Relaxed structures from a DFT study of the gas-phase addition RuOF4 + BH3 → RuH(BH2O)F4

They can include metastable forms and fragments. Learned potentials proposed many of the starting structures.

A free molecule (1 B, 4 F, 3 H, 1 O and 1 Ru atoms, triplet), relaxed in ωB97X-D3(BJ):
10
pbc="F F F"
Ru 0.294 1.095 0.707
B -0.537 -1.924 -1.265
H 0.279 -2.338 -2.064
H -1.54 -2.562 -1.02
O -0.337 -0.798 -0.684
F 1.894 1.15 -0.196
F -0.447 2.224 -0.535
F 1.014 -0.102 1.901
F -1.329 0.963 1.557
H 0.71 2.291 1.599

An intermediate (1 B, 4 F, 3 H, 1 O and 1 Ru atoms, singlet), relaxed in ωB97X-D3(BJ):
10
pbc="F F F"
Ru -0.557 -0.674 -0.175
F -1.474 0.173 -1.529
F -1.765 -0.017 1.061
F -1.7 -2.045 -0.533
F 0.631 -1.371 -1.408
O 0.764 -0.461 0.989
B 1.196 0.863 0.694
H 0.031 0.835 -0.429
H 0.742 1.734 1.378
H 2.132 0.963 -0.046

A free molecule (1 B, 4 F, 3 H, 1 O and 1 Ru atoms, triplet), relaxed in ωB97X-V:
10
pbc="F F F"
Ru 0.289 1.074 0.696
B -0.529 -1.894 -1.251
H 0.248 -2.266 -2.108
H -1.497 -2.569 -0.964
O -0.324 -0.781 -0.649
F 1.9 1.112 -0.184
F -0.43 2.194 -0.565
F 0.985 -0.113 1.912
F -1.343 0.966 1.53
H 0.702 2.278 1.581
